Relaxed point defects in MgZnAl2Ga2Te2Se6 (C2)

Each is one defect in a periodic cell, named by the atoms that it adds and removes. Nearby atoms may have rearranged, and its site needn't be the most stable one. Unless it was free, the lattice is the bulk crystal's, which may come from another functional.

Te in place of one Ga atom (Al8Ga7Mg4Se24Te9Zn4, charge +3), loosely relaxed in r2SCAN+rVV10:
56
Lattice="8.089 0 8.0454 8.2416 0 -8.118 0.0763 11.0412 -8.0817" pbc="T T T"
Se 8.34 9.565 -13.977
Zn 8.288 5.774 -12.269
Al 8.19 11.039 -12.12
Se 8.401 4.181 -10.362
Ga 10.414 8.485 -10.277
Se 8.25 9.589 -10.242
Se 4.324 9.653 -10.12
Se 12.441 9.815 -10.131
Al 8.425 5.648 -8.53
Mg 8.268 10.95 -8.087
Al 4.278 11.029 -8.147
Te 10.301 7.251 -7.987
Te 6.117 6.678 -7.802
Se 7.51 4.896 -6.399
Se 4.042 9.749 -6.101
Se 12.27 9.758 -6.109
Se 12.386 4.021 -5.96
Ga 14.291 8.409 -6.002
Te 10.056 2.901 -5.913
Se 8.25 9.557 -5.934
Se 4.104 4.031 -5.776
Ga 6.097 8.529 -5.827
Se 6.273 1.527 -4.174
Se 10.315 7.013 -4.198
Zn 4.202 0.125 -4.051
Al 12.281 5.637 -4.072
Se 2.153 7.105 -4.133
Al 4.071 5.662 -4.029
Zn 8.072 5.911 -4.013
Se 14.234 7.029 -4.008
Se 10.251 1.314 -3.912
Se 5.97 7.178 -3.844
Se 12.293 3.981 -2.381
Ga 6.204 2.928 -2.195
Ga 14.431 2.856 -2.24
Se 4.071 4.079 -2.24
Se 8.25 4.244 -2.184
Ga 10.339 8.351 -2.169
Se 8.222 9.529 -2.213
Te 2.084 1.611 -0.281
Te 10.257 1.72 -0.092
Mg 11.899 4.913 -0.082
Mg 4.077 5.385 -0.095
Al 8.187 5.517 -0.086
Te 6.158 7.137 -0.143
Al 12.295 0.104 -0.014
Mg 8.098 10.807 -0.03
Te 6.116 1.697 0.101
Te 14.342 1.713 0.087
Te 10.248 7.091 0.098
Se 8.067 4.234 1.981
Ga 10.085 2.874 2.25
Se 6.27 1.47 3.899
Al 8.183 0.003 4.034
Zn 4.246 0.098 4.008
Se 10.137 1.397 4.188

Te in place of one Ga atom (Al8Ga7Mg4Se24Te9Zn4, charge +1), loosely relaxed in r2SCAN+rVV10:
56
Lattice="8.089 0 8.0454 8.2416 0 -8.118 0.0763 11.0412 -8.0817" pbc="T T T"
Se 8.354 9.599 -13.971
Zn 8.29 5.712 -12.194
Al 8.221 11.03 -12.074
Se 8.197 9.507 -10.257
Se 8.292 4.226 -10.197
Ga 10.351 8.388 -10.237
Se 4.225 9.73 -10.163
Se 12.422 9.663 -10.125
Te 6.132 7.177 -8.259
Al 8.175 5.61 -8.223
Mg 8.234 10.857 -8.097
Al 4.192 11.04 -8.132
Te 10.238 7.143 -7.957
Se 7.902 4.348 -6.158
Se 12.268 9.724 -6.102
Se 4.049 9.766 -6.074
Se 12.668 4.242 -5.999
Ga 6.096 8.428 -5.983
Ga 14.322 8.42 -6.019
Te 10.248 2.968 -5.896
Se 4.167 4.062 -5.893
Se 8.227 9.575 -5.904
Se 10.326 7.004 -4.173
Zn 4.121 0.16 -4.08
Se 6.249 1.479 -4.131
Al 4.113 5.615 -4.081
Zn 8.154 5.747 -4.058
Al 12.352 5.679 -4.084
Se 2.161 7.032 -4.118
Zn 12.332 0.078 -4.03
Se 6.045 7.064 -3.989
Se 14.297 7.086 -4.003
Se 10.153 1.292 -3.708
Se 12.233 4.082 -2.318
Ga 6.203 2.898 -2.172
Ga 14.343 2.889 -2.217
Se 4.092 4.088 -2.247
Ga 10.278 8.389 -2.18
Se 8.18 9.602 -2.232
Se 8.248 4.219 -2.106
Te 2.053 1.643 -0.334
Te 10.222 1.621 -0.162
Te 6.2 7.199 -0.189
Mg 12.214 5.3 -0.072
Mg 4.12 5.449 -0.117
Al 12.247 0.001 -0.049
Al 8.179 5.526 -0.049
Mg 8.125 10.848 -0.02
Te 6.101 1.645 0.104
Te 14.259 1.639 0.062
Te 10.192 7.146 0.096
Se 8.107 4.215 1.994
Ga 10.143 2.879 2.11
Se 6.152 1.472 3.944
Al 8.118 0.068 4.003
Se 10.085 1.478 4.093

Te in place of one Al atom (Al7Ga8Mg4Se24Te9Zn4, charge +3), relaxed in r2SCAN+rVV10:
56
Lattice="8.089 0 8.0454 8.2416 0 -8.118 0.0763 11.0412 -8.0817" pbc="T T T"
Se 8.249 9.572 -13.987
Zn 8.225 5.707 -12.242
Se 8.285 4.037 -10.322
Se 8.275 9.587 -10.263
Se 12.527 9.783 -10.332
Ga 10.462 8.578 -10.231
Se 4.267 9.669 -10.085
Te 6.162 7.192 -8.322
Te 8.435 5.594 -8.168
Mg 8.202 10.94 -8.1
Te 10.671 7.67 -7.658
Se 12.162 9.52 -6.434
Ga 14.336 8.255 -6.146
Se 4.031 9.713 -6.099
Ga 10.237 2.804 -6.028
Se 8.103 4.154 -6.044
Se 12.275 4.08 -5.934
Ga 6.102 8.472 -5.941
Se 8.212 9.609 -5.919
Se 4.183 4.062 -5.833
Zn 12.249 0.215 -4.204
Al 8.139 0.034 -4.054
Se 6.181 1.49 -4.129
Al 12.243 5.585 -4.089
Se 10.302 7.03 -4.123
Se 14.202 7.009 -4.087
Se 10.099 1.476 -4.036
Al 4.085 5.614 -4.025
Zn 8.186 5.755 -3.991
Se 6.061 7.016 -4.039
Se 2.118 7.008 -3.946
Zn 4.047 0.417 -3.626
Se 12.213 4.065 -2.259
Ga 14.245 2.787 -2.207
Se 4.046 4.111 -2.176
Se 8.157 9.593 -2.225
Ga 6.16 2.914 -2.13
Se 8.261 4.145 -2.143
Ga 10.25 8.401 -2.126
Al 12.252 0.051 -0.252
Te 6.277 7.102 -0.315
Te 2.026 1.609 -0.186
Te 10.219 1.647 -0.218
Al 8.264 5.461 -0.086
Al 4.082 0.033 -0.004
Mg 12.208 5.243 -0.023
Mg 4.198 5.385 0.022
Mg 8.128 10.852 -0.019
Te 14.247 1.647 0.128
Te 6.069 1.683 0.153
Te 10.231 7.147 0.153
Se 8.116 4.193 1.971
Ga 10.167 2.888 2.063
Se 6.148 1.511 3.889
Al 8.076 0.061 4.023
Se 10.01 1.526 4.071

Te in place of one Al atom (Al7Ga8Mg4Se24Te9Zn4, charge +1), loosely relaxed in r2SCAN+rVV10:
56
Lattice="8.089 0 8.0454 8.2416 0 -8.118 0.0763 11.0412 -8.0817" pbc="T T T"
Se 8.321 9.618 -14.009
Se 8.297 4.092 -10.64
Ga 10.358 8.465 -10.268
Se 8.227 9.594 -10.284
Se 12.433 9.726 -10.154
Se 4.238 9.735 -10.102
Te 6.235 7.145 -8.322
Te 8.352 5.273 -8.119
Mg 8.23 10.935 -8.112
Te 10.354 7.296 -7.888
Se 12.264 9.762 -6.173
Ga 14.305 8.433 -6.067
Se 4.076 9.69 -6.123
Ga 6.14 8.425 -5.969
Se 4.16 4.085 -5.859
Se 12.267 4.101 -5.905
Se 8.244 9.594 -5.938
Ga 10.183 2.856 -5.834
Se 8.09 4.079 -5.614
Zn 16.305 5.792 -4.31
Zn 4.116 0.139 -4.065
Al 8.189 0.061 -4.058
Zn 12.282 0.072 -4.13
Se 6.222 1.467 -4.143
Al 12.263 5.655 -4.103
Se 2.144 7.055 -4.1
Se 10.315 7.089 -4.127
Se 14.214 7.09 -4.07
Al 4.107 5.638 -4.048
Se 6.073 7.052 -3.999
Se 10.197 1.398 -3.927
Zn 8.236 5.771 -3.891
Ga 14.314 2.876 -2.356
Se 12.231 4.102 -2.3
Ga 6.166 2.883 -2.17
Se 4.062 4.099 -2.225
Se 8.158 9.625 -2.216
Ga 10.267 8.445 -2.133
Se 8.234 4.175 -2.033
Te 10.233 1.67 -0.198
Te 6.175 7.149 -0.198
Al 12.273 0.091 -0.093
Te 2.023 1.709 -0.07
Mg 12.221 5.277 -0.056
Al 4.054 0.068 -0.017
Te 14.281 1.75 0.005
Mg 4.131 5.332 -0.003
Al 8.189 5.51 -0.046
Mg 8.14 10.931 -0.03
Te 6.074 1.671 0.124
Te 10.208 7.142 0.111
Se 8.101 4.2 1.95
Ga 10.147 2.873 2.103
Se 6.118 1.415 3.856
Al 8.119 0.067 3.999
Se 10.094 1.457 4.066

Te in place of one Al atom (Al7Ga8Mg4Se24Te9Zn4, charge +2, atomic moments summing to 0.7 μB), relaxed in r2SCAN+rVV10:
56
Lattice="8.089 0 8.0454 8.2416 0 -8.118 0.0763 11.0412 -8.0817" pbc="T T T"
Se 8.314 9.596 -14.002
Se 8.329 4.037 -10.513
Se 8.235 9.604 -10.269
Ga 10.38 8.511 -10.236
Se 12.461 9.74 -10.183
Se 4.242 9.699 -10.105
Te 6.179 7.202 -8.34
Te 8.358 5.457 -8.119
Mg 8.221 10.963 -8.108
Te 10.427 7.389 -7.784
Se 12.248 9.708 -6.221
Ga 14.321 8.385 -6.089
Se 4.048 9.708 -6.121
Ga 6.12 8.471 -5.964
Ga 10.245 2.813 -5.909
Se 12.288 4.097 -5.907
Se 8.234 9.611 -5.939
Se 4.167 4.087 -5.847
Se 8.127 4.103 -5.785
Se 6.208 1.45 -4.15
Zn 16.31 5.751 -4.239
Zn 4.091 0.114 -4.061
Al 8.183 0.05 -4.062
Zn 12.275 0.104 -4.14
Al 12.261 5.638 -4.092
Se 10.307 7.065 -4.123
Se 14.218 7.064 -4.073
Se 10.173 1.429 -3.953
Al 4.097 5.641 -4.04
Se 2.131 7.049 -4.032
Se 6.071 7.048 -4.031
Zn 8.212 5.767 -3.933
Ga 14.293 2.831 -2.298
Se 12.24 4.094 -2.283
Ga 6.14 2.878 -2.178
Se 4.044 4.107 -2.217
Se 8.157 9.618 -2.215
Se 8.224 4.156 -2.089
Ga 10.253 8.423 -2.124
Te 10.233 1.679 -0.203
Te 6.199 7.136 -0.235
Al 12.266 0.088 -0.12
Te 2.027 1.679 -0.124
Al 8.201 5.482 -0.063
Al 4.066 0.06 -0.03
Mg 4.156 5.335 0.004
Mg 12.207 5.269 -0.042
Mg 8.135 10.911 -0.021
Te 6.065 1.689 0.123
Te 14.273 1.726 0.056
Te 10.197 7.138 0.134
Se 8.103 4.195 1.975
Ga 10.155 2.879 2.095
Se 6.131 1.442 3.866
Al 8.113 0.068 4.009
Se 10.089 1.464 4.065

Mg in place of one Se atom (Al8Ga8Mg5Se23Te8Zn4, charge +2), relaxed in r2SCAN+rVV10:
56
Lattice="8.089 0 8.0454 8.2416 0 -8.118 0.0763 11.0412 -8.0817" pbc="T T T"
Se 8.104 9.445 -13.869
Mg 6.128 8.215 -10.741
Ga 10.425 8.326 -10.258
Se 8.299 9.636 -10.315
Se 8.326 4.158 -10.154
Se 12.396 9.71 -10.188
Se 4.124 9.801 -10.198
Te 6.173 6.986 -8.194
Al 8.309 5.471 -8.127
Mg 8.273 10.954 -8.079
Te 10.265 7.141 -7.977
Se 8.208 4.188 -6.088
Se 4.098 9.705 -6.085
Se 12.154 9.748 -6.119
Ga 10.254 2.869 -5.996
Se 12.357 4.131 -5.985
Ga 6.162 8.469 -5.967
Se 4.159 4.052 -5.933
Se 8.28 9.595 -5.936
Ga 14.007 8.123 -5.635
Al 12.275 5.772 -4.258
Al 8.187 0.101 -4.153
Zn 4.083 0.255 -4.2
Se 6.235 1.509 -4.172
Se 2.281 7.067 -4.207
Se 10.275 7.086 -4.232
Zn 12.28 0.144 -4.108
Al 4.223 5.595 -4.11
Zn 8.222 5.662 -4.092
Se 10.176 1.482 -4.01
Zn 0.673 5.324 -4.036
Se 6.147 7.032 -4.023
Se 12.367 4.241 -2.426
Ga 14.352 2.832 -2.28
Se 4.071 4.056 -2.299
Ga 6.192 2.891 -2.195
Ga 10.174 8.366 -2.199
Se 8.132 9.619 -2.241
Se 8.213 4.245 -2.056
Te 10.268 1.685 -0.304
Al 12.259 0.008 -0.069
Te 2.001 1.527 -0.114
Mg 12.091 5.241 -0.114
Mg 4.079 5.323 -0.113
Al 4.108 0.037 0.018
Te 14.275 1.646 0.034
Al 8.113 5.578 -0.023
Te 6.075 7.184 0.019
Te 6.107 1.663 0.096
Te 10.162 7.177 0.1
Mg 8.071 10.729 0.072
Ga 10.15 2.824 2.03
Se 8.101 4.188 2
Se 6.141 1.48 3.857
Al 8.112 0.087 3.989
Se 10.058 1.527 4.062

Mg in place of one Se atom (Al8Ga8Mg5Se23Te8Zn4, charge +4), loosely relaxed in r2SCAN+rVV10:
56
Lattice="8.089 0 8.0454 8.2416 0 -8.118 0.0763 11.0412 -8.0817" pbc="T T T"
Se 8.272 9.599 -14.028
Zn 8.253 5.772 -12.03
Se 8.222 9.567 -10.362
Ga 10.358 8.408 -10.275
Se 12.367 9.777 -10.184
Se 8.333 4.22 -10.146
Se 4.189 9.77 -10.13
Te 6.229 7.25 -8.287
Al 8.241 5.608 -8.174
Mg 7.988 10.691 -8.139
Al 12.324 11.037 -8.138
Mg 4.297 5.383 -7.964
Te 10.289 7.182 -7.988
Ga 10.176 3.014 -6.15
Se 8.089 4.249 -6.147
Se 4.02 9.741 -6.058
Se 12.169 9.719 -6.126
Ga 6.07 8.441 -5.974
Ga 14.232 8.461 -6.022
Se 12.32 4.067 -5.893
Se 8.201 9.581 -5.884
Se 4.159 4.041 -5.842
Zn 8.166 6.104 -4.631
Se 10.105 1.398 -4.267
Se 6.158 1.507 -4.268
Al 12.276 5.718 -4.191
Se 2.132 7.064 -4.16
Al 8.071 0.017 -4.089
Al 4.084 5.65 -4.086
Se 10.301 7.066 -4.129
Se 6.047 7.069 -3.961
Se 14.218 7.099 -4.029
Ga 5.582 2.465 -2.222
Mg 10.577 2.688 -2.231
Ga 14.475 2.807 -2.212
Se 3.986 4.169 -2.205
Se 12.456 4.283 -2.237
Ga 10.207 8.509 -2.18
Se 8.09 9.619 -2.237
Te 1.986 1.668 -0.222
Te 6.142 7.203 -0.221
Al 3.984 0.035 0.005
Mg 4.115 5.372 0.042
Mg 8.091 10.911 -0.043
Te 10.035 1.472 0.088
Te 6.048 1.682 0.133
Te 14.196 1.691 0.099
Te 10.331 7.164 0.067
Al 8.195 6 0.641
Se 8.003 4.223 2.144
Ga 10.099 3 2.253
Zn 12.092 0.125 3.942
Se 6.161 1.54 3.872
Zn 4.163 0.12 3.989
Al 8.101 0.093 4.006
Se 10.052 1.516 4.127

Mg in place of one Se atom (Al8Ga8Mg5Se23Te8Zn4, charge -2), relaxed in r2SCAN+rVV10:
56
Lattice="8.089 0 8.0454 8.2416 0 -8.118 0.0763 11.0412 -8.0817" pbc="T T T"
Se 8.578 9.706 -14.094
Mg 6.116 7.786 -11.023
Se 8.256 9.58 -10.385
Ga 10.392 8.301 -10.336
Se 8.308 4.165 -10.212
Se 4.194 9.709 -10.23
Se 12.366 9.721 -10.221
Al 8.303 5.375 -8.174
Te 6.198 6.964 -8.202
Mg 8.26 10.858 -8.146
Al 4.154 11.037 -8.144
Te 10.24 7.099 -8.027
Se 12.251 9.741 -6.245
Se 8.21 4.157 -6.091
Se 4.088 9.708 -6.113
Ga 10.339 2.952 -5.963
Ga 6.123 8.406 -5.983
Se 8.239 9.565 -5.951
Se 4.138 4.026 -5.859
Se 12.392 4.193 -5.824
Ga 14.513 8.347 -5.476
Al 8.266 0.094 -4.194
Zn 15.893 6.066 -4.186
Se 10.245 6.942 -4.182
Se 2.193 6.958 -4.163
Zn 12.266 0.15 -4.125
Se 6.237 1.435 -4.134
Al 4.126 5.617 -4.061
Zn 8.175 5.684 -4.108
Se 10.198 1.538 -3.992
Se 6.092 7.014 -4.014
Al 12.493 5.818 -3.891
Se 12.197 3.942 -2.289
Ga 10.226 8.315 -2.253
Ga 6.185 2.864 -2.182
Ga 14.356 2.893 -2.187
Se 4.125 4.129 -2.185
Se 8.172 9.614 -2.24
Se 8.189 4.221 -2.094
Te 2.131 1.711 -0.175
Te 10.168 1.682 -0.218
Al 12.173 0.018 -0.102
Mg 12.158 5.158 -0.092
Mg 8.2 10.956 -0.066
Te 14.23 1.601 0.045
Al 8.102 5.53 -0.037
Te 10.201 7.085 0.035
Te 6.101 1.596 0.095
Mg 4.183 5.391 0.061
Te 6.18 7.231 0.114
Se 8.077 4.268 2.004
Ga 10.055 2.917 2.077
Zn 12.153 0.118 3.771
Se 6.156 1.459 3.942
Al 8.112 0.06 3.981
Se 10.062 1.479 4.034

Mg in place of one Se atom (Al8Ga8Mg5Se23Te8Zn4, charge -4), loosely relaxed in r2SCAN+rVV10:
56
Lattice="8.089 0 8.0454 8.2416 0 -8.118 0.0763 11.0412 -8.0817" pbc="T T T"
Se 8.39 9.679 -14.072
Mg 6.128 7.934 -10.815
Ga 10.398 8.296 -10.344
Se 8.297 9.645 -10.345
Se 8.271 4.215 -10.178
Se 12.339 9.773 -10.193
Se 4.269 9.89 -10.218
Al 8.316 5.393 -8.122
Te 6.225 6.982 -8.065
Mg 8.248 10.93 -8.12
Te 10.248 7.132 -7.999
Se 12.162 9.803 -6.218
Ga 10.221 2.844 -6.074
Se 8.15 4.147 -6.081
Se 4.103 9.759 -6.091
Se 12.291 3.997 -5.977
Se 4.119 4.043 -5.859
Ga 6.153 8.474 -5.884
Se 8.231 9.666 -5.919
Ga 14.264 8.126 -5.351
Se 10.299 6.899 -4.367
Al 12.689 5.826 -4.265
Al 8.228 0.1 -4.217
Se 2.116 6.954 -4.175
Zn 12.26 0.217 -4.108
Se 6.242 1.501 -4.143
Al 4.089 5.665 -4.085
Zn 8.249 5.741 -4.089
Zn 15.589 6.01 -4.144
Se 10.147 1.55 -4.003
Se 6.085 7.01 -3.965
Se 12.261 4.075 -2.379
Ga 11.565 7.33 -2.361
Se 8.196 9.542 -2.283
Ga 6.181 2.893 -2.167
Ga 14.325 2.903 -2.174
Se 4.105 4.155 -2.214
Se 8.167 4.274 -2.075
Te 2.002 1.572 -0.242
Te 10.162 1.763 -0.234
Mg 8.084 10.776 -0.158
Al 4.09 0.044 -0.071
Al 12.151 0.069 -0.07
Mg 12.14 5.19 -0.101
Mg 4.149 5.375 0.042
Al 8.141 5.586 -0.02
Te 10.213 7.121 -0.025
Te 14.228 1.611 0.065
Te 6.105 1.664 0.131
Te 6.149 7.224 0.178
Se 8.047 4.3 2.007
Ga 10.027 2.943 2.102
Zn 12.129 0.192 3.802
Se 6.136 1.527 3.929
Se 10.022 1.53 4.048
Al 8.064 0.054 4.132

Mg in place of one Se atom (Al8Ga8Mg5Se23Te8Zn4, charge +1, atomic moments summing to 0.5 μB), loosely relaxed in r2SCAN+rVV10:
56
Lattice="8.089 0 8.0454 8.2416 0 -8.118 0.0763 11.0412 -8.0817" pbc="T T T"
Se 8.37 9.629 -14.028
Mg 6.006 7.979 -10.968
Se 8.227 9.571 -10.384
Ga 10.385 8.355 -10.268
Se 8.243 4.189 -10.168
Se 12.381 9.716 -10.21
Se 4.138 9.773 -10.217
Te 6.172 7.006 -8.229
Al 8.288 5.477 -8.117
Mg 8.235 10.866 -8.14
Te 10.253 7.136 -8.001
Se 12.243 9.751 -6.15
Se 8.199 4.186 -6.085
Se 4.076 9.714 -6.108
Ga 10.296 2.934 -5.97
Ga 6.13 8.449 -5.99
Se 8.254 9.575 -5.951
Se 4.143 4.027 -5.891
Se 12.38 4.174 -5.872
Ga 14.306 8.336 -5.63
Al 8.223 0.114 -4.174
Se 6.237 1.497 -4.158
Se 2.26 7.049 -4.191
Se 10.267 7.034 -4.193
Zn 12.255 0.153 -4.129
Zn 0.611 5.339 -4.051
Al 4.201 5.586 -4.08
Zn 8.212 5.669 -4.086
Se 10.178 1.52 -4.006
Al 12.312 5.72 -3.991
Se 6.118 7.028 -4.033
Se 12.166 4.009 -2.298
Ga 14.271 2.838 -2.249
Ga 6.191 2.887 -2.184
Se 4.09 4.1 -2.226
Ga 10.169 8.372 -2.217
Se 8.108 9.617 -2.243
Se 8.207 4.239 -2.058
Te 10.216 1.627 -0.253
Al 12.245 0.003 -0.08
Te 2.094 1.662 -0.136
Mg 12.13 5.21 -0.082
Al 4.1 0.032 -0.02
Te 14.255 1.643 0.04
Mg 4.138 5.36 -0.001
Al 8.113 5.585 -0.032
Te 6.128 7.221 0.045
Mg 8.166 10.897 -0.038
Te 6.113 1.637 0.097
Te 10.185 7.145 0.068
Ga 10.117 2.825 2.045
Se 8.073 4.181 1.992
Zn 12.172 0.223 3.828
Se 6.134 1.473 3.887
Al 8.098 0.066 3.979
Se 10.046 1.503 4.056

Mg in place of one Se atom (Al8Ga8Mg5Se23Te8Zn4, charge +3, atomic moments summing to 0.4 μB), loosely relaxed in r2SCAN+rVV10:
56
Lattice="8.089 0 8.0454 8.2416 0 -8.118 0.0763 11.0412 -8.0817" pbc="T T T"
Se 8.299 9.542 -14.041
Al 8.186 11.036 -12.204
Zn 8.218 5.757 -12.047
Ga 10.343 8.398 -10.26
Se 8.232 9.574 -10.348
Se 8.238 4.213 -10.158
Se 12.373 9.745 -10.191
Se 4.194 9.758 -10.149
Te 6.216 7.227 -8.274
Al 8.215 5.576 -8.167
Al 12.319 11.039 -8.164
Mg 8.07 10.728 -8.109
Mg 4.274 5.334 -8.012
Te 10.281 7.125 -8.001
Ga 10.18 2.966 -6.109
Se 8.091 4.228 -6.13
Se 4.015 9.793 -6.106
Se 12.167 9.76 -6.114
Ga 6.051 8.468 -5.99
Ga 14.216 8.472 -6.025
Se 4.151 4.039 -5.855
Se 12.309 4.069 -5.901
Se 8.21 9.56 -5.873
Zn 8.145 6.072 -4.601
Se 6.215 1.444 -4.22
Se 10.115 1.429 -4.172
Zn 12.356 0.128 -4.112
Zn 4.051 0.18 -4.064
Al 12.256 5.668 -4.146
Se 2.141 6.994 -4.103
Se 10.289 7.047 -4.101
Al 4.111 5.594 -4.042
Se 6.036 7.079 -3.993
Se 14.184 7.089 -4.039
Ga 6.349 2.795 -2.227
Ga 14.346 2.812 -2.209
Mg 9.826 3.071 -2.241
Se 4.292 4.074 -2.221
Se 12.221 4.159 -2.244
Ga 10.203 8.518 -2.164
Se 8.082 9.627 -2.209
Te 2.019 1.714 -0.233
Te 6.125 7.187 -0.204
Al 4.04 0.088 -0.063
Te 10.09 1.534 0.004
Mg 4.108 5.303 -0.016
Mg 8.137 10.93 -0.018
Te 6.116 1.662 0.112
Te 14.193 1.67 0.089
Te 10.303 7.137 0.064
Al 8.174 5.953 0.6
Se 7.997 4.206 2.139
Ga 10.1 2.972 2.224
Se 6.139 1.516 3.899
Al 8.099 0.086 4.014
Se 10.047 1.52 4.124

Mg in place of one Se atom (Al8Ga8Mg5Se23Te8Zn4, charge -1, atomic moments summing to 0.4 μB), loosely relaxed in r2SCAN+rVV10:
56
Lattice="8.089 0 8.0454 8.2416 0 -8.118 0.0763 11.0412 -8.0817" pbc="T T T"
Se 8.58 9.73 -14.074
Mg 6.128 7.893 -11.054
Se 8.263 9.601 -10.388
Ga 10.376 8.293 -10.34
Se 8.301 4.153 -10.216
Se 4.194 9.726 -10.244
Se 12.351 9.711 -10.226
Al 8.303 5.422 -8.181
Te 6.187 6.987 -8.239
Mg 8.248 10.853 -8.136
Te 10.239 7.136 -8.008
Se 12.26 9.747 -6.209
Se 8.214 4.191 -6.106
Se 4.08 9.719 -6.124
Ga 10.318 2.941 -5.996
Ga 6.115 8.422 -5.998
Se 12.41 4.141 -5.869
Se 8.248 9.547 -5.95
Se 4.112 4.024 -5.847
Ga 14.509 8.459 -5.551
Al 8.264 0.14 -4.18
Se 10.384 6.912 -4.165
Zn 12.26 0.153 -4.127
Se 6.24 1.482 -4.139
Al 4.065 5.624 -4.059
Zn 8.224 5.714 -4.117
Zn 15.722 5.773 -4.109
Se 2.058 6.9 -4.136
Se 6.066 7.003 -4.054
Se 10.206 1.565 -4
Al 12.603 5.665 -3.927
Se 12.219 3.932 -2.262
Se 8.18 9.569 -2.256
Ga 14.358 2.836 -2.157
Ga 6.199 2.898 -2.172
Se 4.131 4.151 -2.171
Ga 10.248 8.3 -2.244
Se 8.207 4.254 -2.086
Te 2.131 1.698 -0.198
Te 10.175 1.662 -0.205
Al 4.1 0.01 -0.066
Al 12.189 0.005 -0.096
Mg 12.159 5.173 -0.067
Mg 8.213 10.923 -0.091
Al 8.111 5.567 -0.037
Te 6.114 1.612 0.103
Te 14.25 1.58 0.083
Mg 4.182 5.431 0.06
Te 10.212 7.11 0.069
Te 6.188 7.271 0.093
Se 8.033 4.256 1.992
Ga 10.041 2.909 2.09
Zn 12.162 0.171 3.78
Al 8.113 0.038 3.982
Se 6.16 1.447 3.953
Se 10.05 1.48 4.045

Mg in place of one Se atom (Al8Ga8Mg5Se23Te8Zn4, charge -3, atomic moments summing to 0.4 μB), loosely relaxed in r2SCAN+rVV10:
56
Lattice="8.089 0 8.0454 8.2416 0 -8.118 0.0763 11.0412 -8.0817" pbc="T T T"
Se 8.422 9.71 -14.069
Mg 6.087 7.963 -10.916
Ga 10.395 8.299 -10.356
Se 8.272 9.622 -10.364
Se 8.257 4.211 -10.221
Se 12.355 9.75 -10.197
Se 4.321 9.92 -10.203
Al 8.294 5.403 -8.157
Te 6.211 7.001 -8.145
Mg 8.218 10.911 -8.137
Te 10.234 7.13 -8.029
Se 12.201 9.822 -6.17
Se 8.149 4.145 -6.11
Se 4.094 9.767 -6.111
Ga 10.246 2.884 -6.041
Se 8.226 9.625 -5.955
Se 12.344 4.015 -5.923
Ga 6.133 8.459 -5.942
Se 4.12 4.014 -5.836
Ga 14.346 8.411 -5.468
Se 10.296 6.86 -4.388
Al 8.24 0.126 -4.18
Se 2.106 6.945 -4.162
Zn 12.273 0.183 -4.108
Se 6.262 1.528 -4.138
Al 4.077 5.657 -4.076
Zn 8.206 5.72 -4.133
Zn 15.296 5.787 -4.149
Se 10.173 1.546 -4.006
Al 12.553 5.677 -4.045
Se 6.07 7.027 -4.002
Ga 11.49 7.455 -2.366
Se 12.219 3.964 -2.281
Se 8.342 9.507 -2.302
Ga 6.194 2.927 -2.163
Ga 14.347 2.853 -2.155
Se 4.114 4.168 -2.185
Se 8.188 4.298 -2.082
Te 2.037 1.627 -0.205
Te 10.162 1.717 -0.203
Mg 8.141 10.774 -0.201
Al 12.165 0.045 -0.08
Al 4.109 0.083 -0.057
Mg 12.149 5.176 -0.051
Al 8.136 5.624 -0.037
Te 10.241 7.128 -0.015
Te 14.253 1.563 0.071
Te 6.12 1.696 0.133
Mg 4.156 5.389 0.075
Te 6.142 7.26 0.148
Se 8.039 4.331 1.993
Ga 10.015 2.947 2.114
Zn 12.144 0.253 3.846
Se 6.161 1.471 3.959
Al 8.097 0.004 4.102
Se 10.016 1.532 4.053

Mg in place of one Te atom (Al8Ga8Mg5Se24Te7Zn4, charge +2), relaxed in r2SCAN+rVV10:
56
Lattice="8.089 0 8.0454 8.2416 0 -8.118 0.0763 11.0412 -8.0817" pbc="T T T"
Se 8.308 9.549 -14.007
Zn 8.324 5.717 -12.223
Se 8.262 9.531 -10.277
Se 8.387 4.23 -10.211
Se 4.256 9.702 -10.169
Se 12.324 9.644 -10.109
Ga 10.298 8.168 -9.817
Te 6.291 7.186 -8.344
Al 8.271 5.554 -8.22
Mg 8.181 11.006 -8.248
Mg 10.24 8.127 -6.568
Se 8.28 4.298 -6.19
Se 12.283 9.744 -6.168
Se 12.26 4.136 -6.055
Se 4.098 9.713 -6.093
Ga 10.229 2.791 -6.044
Ga 6.075 8.339 -6.027
Ga 14.337 8.324 -6.045
Se 8.187 9.649 -6.033
Se 4.17 4.105 -5.916
Se 6.255 1.446 -4.172
Al 12.356 5.559 -4.16
Se 10.311 6.941 -4.192
Al 8.23 0.007 -4.053
Zn 12.243 0.069 -4.053
Al 4.073 5.631 -4.09
Zn 8.083 5.64 -4.103
Zn 4.11 0.195 -4.02
Se 10.168 1.469 -4.025
Se 6.06 7.039 -4.011
Se 14.256 7.012 -4.04
Se 2.148 7.071 -3.929
Se 4.04 4.065 -2.291
Se 12.303 4.055 -2.326
Se 8.161 9.564 -2.314
Ga 6.155 2.856 -2.192
Ga 14.411 2.851 -2.206
Ga 10.283 8.443 -2.195
Se 8.203 4.181 -2.132
Te 2.029 1.584 -0.215
Te 10.229 1.678 -0.238
Te 6.091 7.151 -0.239
Al 12.253 0.071 -0.15
Mg 12.301 5.324 -0.109
Mg 4.025 5.367 -0.142
Al 8.131 5.5 -0.088
Mg 8.137 10.814 -0.066
Al 4.076 0.002 -0.047
Te 10.185 7.104 0.03
Te 14.299 1.647 0.1
Te 6.038 1.691 0.129
Ga 10.153 2.912 2.042
Se 8.1 4.22 1.973
Se 6.154 1.431 3.948
Al 8.17 0.105 3.996
Se 10.105 1.513 4.032
